Relaxed surfaces of ScCo3Si2 (P6/mmm)

Miller indices refer to the conventional cell with roughly a = 5.0 Å, c = 3.5 Å. A slab's termination, or an adsorbate's site, needn't be the most stable one. Unless it was free, the lattice is the bulk crystal's, which may come from another functional.

A (10-11) slab (30 Co, 10 Sc and 20 Si atoms), relaxed in r2SCAN with the first 18 atoms held:
60
Lattice="4.9919 0 0 0 11.1192 0 0 0 28.4912" pbc="T T F"
Si 2.496 1.077 12.433
Si 0 6.637 12.433
Co 2.496 3.297 12.886
Co 0 8.857 12.886
Si 2.496 5.517 13.34
Si 0 11.076 13.34
Co 1.248 1.616 14.246
Co 3.744 1.616 14.246
Sc 0 4.396 14.246
Co 1.248 7.176 14.246
Co 3.744 7.176 14.246
Sc 2.496 9.956 14.246
Si 2.496 3.275 15.152
Si 0 8.835 15.152
Co 2.496 5.495 15.605
Co 0 11.055 15.605
Si 0 2.155 16.058
Si 2.496 7.715 16.058
Co 2.496 10.033 7.625
Si 2.496 1.107 7.889
Si 0 6.811 7.89
Co 1.295 8.336 8.821
Co 3.697 8.336 8.821
Co 1.181 2.64 8.913
Co 3.811 2.64 8.913
Sc 0 0.073 8.956
Sc 2.496 5.862 9.076
Si 0 4.447 9.595
Si 2.496 10.023 9.77
Co 2.496 1.104 10.213
Co 0 6.643 10.161
Si 2.496 3.364 10.57
Si 0 8.872 10.593
Co 1.241 4.98 11.502
Co 3.751 4.98 11.502
Co 1.239 10.532 11.538
Co 3.752 10.532 11.538
Sc 0 2.256 11.565
Sc 2.496 7.85 11.638
Sc 2.496 0.976 16.927
Sc 0 6.501 16.853
Co 1.256 3.819 16.953
Co 3.735 3.819 16.953
Co 1.255 9.372 16.989
Co 3.737 9.372 16.989
Si 2.496 5.48 17.898
Si 0 10.988 17.921
Co 0 2.128 18.278
Co 2.496 7.709 18.331
Si 0 4.329 18.721
Si 2.496 9.904 18.896
Sc 0 8.49 19.415
Sc 2.496 3.159 19.535
Co 1.315 0.592 19.578
Co 3.677 0.592 19.578
Co 1.201 6.015 19.67
Co 3.791 6.015 19.67
Si 0 2.125 20.602
Si 2.496 7.541 20.602
Co 0 4.319 20.866

A (21-31) slab (42 Co, 14 Sc and 28 Si atoms), relaxed in r2SCAN with the first 30 atoms held:
84
Lattice="8.5906 0 0 -2.7893 11.8649 0 0 0 25.2617" pbc="T T F"
Co 2.148 1.575 11.151
Co 6.443 1.575 11.151
Sc 1.45 4.541 11.151
Co 0.753 7.508 11.151
Co 5.048 7.508 11.151
Sc 0.056 10.474 11.151
Si 0 2.1 11.644
Si -1.395 8.033 11.644
Co 7.168 3.846 11.891
Co 5.774 9.778 11.891
Si 5.746 5.591 12.137
Si 4.351 11.524 12.137
Co 0.697 0.184 12.631
Co 4.993 0.184 12.631
Sc 4.295 3.15 12.631
Co -0.697 6.117 12.631
Co 3.598 6.117 12.631
Sc 2.901 9.083 12.631
Si 2.845 0.709 13.124
Si 1.45 6.642 13.124
Co 1.422 2.455 13.371
Co 0.028 8.387 13.371
Si 0 4.2 13.618
Si -1.395 10.133 13.618
Sc 7.14 1.759 14.111
Co 2.148 4.725 14.111
Co 6.443 4.725 14.111
Sc 5.746 7.692 14.111
Co 0.753 10.658 14.111
Co 5.048 10.658 14.111
Si 7.418 3.971 7.61
Si -2.421 10.489 7.624
Co -0.005 0.913 7.827
Co 5.358 4.383 8.294
Si 3.116 4.873 8.324
Co 4.049 10.505 8.308
Si 1.801 10.839 8.344
Sc 6.036 1.377 8.423
Co 0.891 4.291 8.412
Co -0.376 10.237 8.426
Sc 4.484 7.307 8.478
Co 2.927 0.492 9.049
Si 1.42 2.217 9.058
Co 1.53 6.427 9.057
Si -0.002 8.183 9.16
Co 2.12 8.958 9.547
Co 6.406 8.976 9.496
Co 7.842 2.922 9.615
Co 3.467 3.038 9.62
Sc -1.288 5.77 9.775
Sc -2.693 11.792 9.946
Si 5.649 3.476 10.249
Si 4.259 9.427 10.226
Co 4.252 5.292 10.358
Co 2.855 11.211 10.399
Si 4.299 1.152 10.655
Si 2.891 7.077 10.684
Si 4.305 5.156 14.578
Si 2.897 11.081 14.606
Co 4.341 1.022 14.863
Co 2.944 6.941 14.903
Si 2.937 2.806 15.036
Si 1.547 8.757 15.013
Sc 1.298 0.441 15.316
Sc -0.106 6.463 15.486
Co 3.729 9.195 15.642
Co -0.646 9.311 15.647
Co 5.076 3.275 15.715
Co 0.79 3.257 15.765
Si 7.198 4.05 16.101
Co 5.666 5.806 16.205
Si 5.776 10.016 16.203
Co 4.269 11.741 16.212
Co 7.572 1.996 16.836
Sc 2.712 4.926 16.784
Sc 1.16 10.856 16.839
Si 5.395 1.394 16.917
Si 4.08 7.36 16.938
Co 6.305 7.942 16.85
Co 3.147 1.728 16.954
Co 1.838 7.85 16.967
Co -1.39 11.32 17.435
Si 1.026 1.744 17.637
Si -0.222 8.262 17.651

A (20-21) slab (18 Co, 6 Sc and 12 Si atoms), relaxed in r2SCAN with the first 14 atoms held:
36
Lattice="4.9919 0 0 2.4959 8.22 0 0 0 25.318" pbc="T T F"
Si 2.496 2.215 10.514
Sc 4.992 5.946 11.127
Si 4.992 1.457 11.74
Co 1.248 3.323 12.046
Co 3.744 3.323 12.046
Co 2.496 7.433 12.046
Si 2.496 5.189 12.353
Sc 2.496 0.7 12.965
Si 4.992 4.431 13.578
Co 4.992 2.186 13.885
Co 3.744 6.296 13.885
Co 6.24 6.296 13.885
Si 2.496 8.162 14.191
Sc 2.496 3.673 14.804
Sc 4.992 0.318 7.861
Si 2.496 3.795 7.961
Co 2.496 1.619 8.394
Co 3.803 5.606 8.496
Co 6.181 5.606 8.496
Si 4.992 7.544 8.478
Sc 4.992 3.206 9.405
Si 2.496 6.68 9.94
Co 1.252 0.334 10.182
Co 3.74 0.334 10.182
Co 2.496 4.438 10.2
Si 4.992 7.378 15.401
Co 1.255 1.038 15.729
Co 3.737 1.038 15.729
Co 4.992 5.133 15.68
Si 4.992 2.842 16.192
Sc 2.496 6.536 16.537
Si 2.496 2.182 17.287
Co 1.346 4.165 17.406
Co 3.646 4.165 17.406
Co 4.992 8.078 17.472
Si 4.992 5.905 17.894

A (30-31) slab (48 Co, 16 Sc and 32 Si atoms), relaxed in r2SCAN with the first 26 atoms held:
96
Lattice="4.9919 0 0 0 22.6865 0 0 0 25.5582" pbc="T T F"
Co 2.496 8.08 11.447
Co 0 19.423 11.447
Si 0 2.133 12.113
Co 1.248 4.024 12.113
Co 3.744 4.024 12.113
Si 2.496 5.915 12.113
Sc 0 9.696 12.113
Si 2.496 13.477 12.113
Co 1.248 15.367 12.113
Co 3.744 15.367 12.113
Si 0 17.258 12.113
Sc 2.496 21.039 12.113
Co 2.496 11.312 12.779
Co 0 22.655 12.779
Sc 2.496 1.584 13.445
Si 0 5.365 13.445
Co 1.248 7.256 13.445
Co 3.744 7.256 13.445
Si 2.496 9.146 13.445
Sc 0 12.928 13.445
Si 2.496 16.709 13.445
Co 1.248 18.599 13.445
Co 3.744 18.599 13.445
Si 0 20.49 13.445
Co 0 3.2 14.111
Co 2.496 14.543 14.111
Co 2.496 21.165 7.562
Si 0 15.109 8.043
Si 2.496 3.691 8.066
Si 2.496 18.943 8.051
Si 0 7.453 8.239
Co 1.18 5.534 8.275
Co 3.812 5.534 8.275
Co 1.331 16.958 8.27
Co 3.661 16.958 8.27
Sc 0 0.041 8.392
Sc 2.496 11.737 8.477
Co 2.496 1.629 8.76
Co 0 13.049 8.803
Si 2.496 7.082 9.257
Si 0 10.853 9.33
Si 0 18.431 9.298
Si 2.496 22.189 9.446
Sc 0 3.404 9.52
Co 1.199 8.932 9.472
Co 3.793 8.932 9.472
Co 1.263 20.277 9.472
Co 3.729 20.277 9.472
Sc 2.496 14.872 9.564
Co 2.496 4.885 10.146
Co 0 16.229 10.134
Si 2.496 2.689 10.739
Co 1.241 0.798 10.781
Co 3.751 0.798 10.781
Sc 0 6.477 10.834
Si 2.496 10.244 10.796
Co 1.245 12.139 10.788
Co 3.746 12.139 10.788
Si 0 14.04 10.776
Sc 2.496 17.916 10.78
Si 0 21.57 10.842
Sc 2.496 4.803 14.724
Si 2.496 12.396 14.716
Si 0 1.036 14.762
Si 0 8.591 14.82
Co 1.255 10.482 14.777
Co 3.737 10.482 14.777
Sc 0 16.051 14.778
Si 2.496 19.926 14.782
Co 1.251 21.828 14.771
Co 3.741 21.828 14.771
Co 0 6.395 15.412
Co 2.496 17.737 15.424
Sc 2.496 7.876 16.038
Sc 0 19.095 15.994
Co 1.297 2.348 16.087
Co 3.695 2.348 16.087
Si 0 11.777 16.112
Co 1.233 13.689 16.086
Co 3.759 13.689 16.086
Si 2.496 0.426 16.228
Si 0 4.197 16.301
Si 2.496 15.535 16.26
Co 0 9.651 16.798
Co 2.496 20.917 16.755
Sc 0 22.229 17.081
Sc 2.496 11.239 17.166
Si 2.496 3.827 17.319
Co 1.316 5.746 17.283
Co 3.676 5.746 17.283
Co 1.165 17.008 17.288
Co 3.827 17.008 17.288
Si 0 7.589 17.492
Si 0 15.023 17.508
Si 2.496 18.858 17.516
Co 0 12.801 17.996

A (21-31) slab (21 Co, 7 Sc and 14 Si atoms), relaxed in r2SCAN with the first 16 atoms held:
42
Lattice="6.0942 0 0 1.9659 8.3626 0 0 0 25.015" pbc="T T F"
Si 6.055 4.422 10.657
Sc 2.005 2.451 11.151
Co 5.052 2.451 11.151
Co 6.035 6.632 11.151
Si 4.05 0.481 11.644
Co 3.991 7.858 11.891
Si 1.966 6.873 12.137
Co 6.075 0.721 12.631
Sc 4.01 4.902 12.631
Co 7.057 4.902 12.631
Si 6.055 2.932 13.124
Co 4.03 1.947 13.371
Si 2.005 0.961 13.618
Co 1.986 3.172 14.111
Co 2.969 7.353 14.111
Sc 6.016 7.353 14.111
Si 4.108 7.952 7.613
Co 4.31 0.264 7.663
Co 2.895 6.179 8.252
Co 2.05 1.714 8.364
Sc 6.139 6.08 8.433
Si 2.103 4.014 8.481
Si 4.155 2.068 9.002
Co 6.264 2.912 9.029
Co 4.048 4.236 9.633
Co 3.082 0.026 9.702
Sc 0.059 0.105 9.704
Si 3.981 6.427 10.175
Co 1.968 5.385 10.393
Si 1.982 5.4 14.541
Co 6.066 4.439 14.873
Si 4.04 3.363 15.105
Sc 6.04 1.316 15.471
Co 2.936 1.394 15.632
Co 3.962 5.581 15.618
Co 1.83 6.883 16.216
Si 3.947 7.747 16.185
Sc 1.849 3.861 16.785
Si 5.922 5.916 16.751
Co 6.109 8.169 16.832
Co 5.101 3.837 16.992
Si 4.204 1.951 17.47

A (30-31) slab (24 Co, 8 Sc and 16 Si atoms), relaxed in r2SCAN with the first 18 atoms held:
48
Lattice="4.9919 0 0 2.4959 11.3432 0 0 0 24.892" pbc="T T F"
Co 1.248 0.792 10.781
Co 3.744 0.792 10.781
Si 2.496 2.683 10.781
Sc 4.992 6.464 10.781
Si 2.496 10.245 10.781
Co 2.496 8.08 11.447
Si 4.992 2.133 12.113
Co 1.248 4.024 12.113
Co 3.744 4.024 12.113
Si 2.496 5.915 12.113
Sc 4.992 9.696 12.113
Co 2.496 11.312 12.779
Sc 2.496 1.584 13.445
Si 4.992 5.365 13.445
Co 3.744 7.256 13.445
Co 6.24 7.256 13.445
Si 2.496 9.146 13.445
Co 4.992 3.2 14.111
Co 4.992 9.795 7.552
Si 2.496 3.75 8.059
Si 4.992 7.569 8.059
Co 3.83 5.587 8.29
Co 6.153 5.587 8.29
Sc 4.992 0.06 8.362
Co 2.496 1.677 8.771
Si 2.496 7.079 9.302
Si 4.992 10.861 9.416
Sc 4.992 3.391 9.515
Co 3.761 8.929 9.457
Co 6.222 8.929 9.457
Co 2.496 4.872 10.144
Sc 2.496 4.766 14.705
Si 4.992 1.04 14.754
Si 4.992 8.59 14.78
Co 3.746 10.491 14.765
Co 6.238 10.491 14.765
Co 4.992 6.402 15.423
Sc 2.496 7.775 15.994
Co 1.294 2.358 16.082
Co 3.698 2.358 16.082
Si 2.496 0.448 16.214
Si 4.992 4.211 16.29
Co 4.992 9.612 16.744
Sc 2.496 10.913 17.08
Si 2.496 3.824 17.317
Co 1.312 5.737 17.305
Co 3.679 5.737 17.305
Si 4.992 7.583 17.518

A (21-32) slab (27 Co, 9 Sc and 18 Si atoms), relaxed in r2SCAN with the first 21 atoms held:
54
Lattice="6.0942 0 0 2.0837 10.3708 0 0 0 25.4437" pbc="T T F"
Si 2.044 1.992 10.832
Co 6.114 2.988 11.031
Co 4.109 8.173 11.031
Si 4.089 3.984 11.23
Co 3.086 5.976 11.628
Sc 6.133 5.976 11.628
Si 2.084 7.968 12.026
Co 2.064 3.779 12.224
Co 6.153 8.964 12.224
Si 4.128 9.96 12.423
Co 1.042 1.581 12.821
Sc 4.089 1.581 12.821
Si 6.133 3.573 13.219
Co 4.109 4.569 13.418
Co 2.103 9.755 13.418
Si 2.084 5.565 13.617
Sc 4.128 7.557 14.015
Co 7.175 7.557 14.015
Si 6.173 9.549 14.413
Co 2.064 0.174 14.612
Co 6.153 5.36 14.612
Si 1.857 6.909 7.498
Co 3.853 6.037 7.69
Co 6.113 0.479 7.787
Co 7.161 8.885 8.18
Si 3.939 0.521 8.286
Sc 4.001 8.762 8.291
Co 1.901 1.299 8.732
Si 6.042 2.492 8.721
Co 6.097 6.533 8.652
Sc 1.973 4.513 9.304
Co 5.192 4.459 9.278
Co 4.051 2.225 9.795
Si 4.135 6.37 9.758
Co 2.091 7.348 9.798
Si 6.154 8.314 10.065
Sc 5.998 0.075 10.428
Co 5.167 10.347 10.397
Si 6.13 1.224 14.765
Sc 2.208 3.079 15.111
Co 5.075 3.187 15.257
Si 4.111 5.214 15.552
Co 4.175 0.904 15.844
Co 2.053 6.154 15.824
Si 6.185 7.142 16.091
Sc 2.261 9.093 16.233
Co 5.041 9.047 16.3
Si 2.24 0.731 16.927
Co 6.398 1.795 16.864
Co 4.086 6.995 16.873
Sc 6.258 4.542 17.246
Si 4.277 2.513 17.367
Co 3.162 4.442 17.354
Si 2.294 6.394 18.04
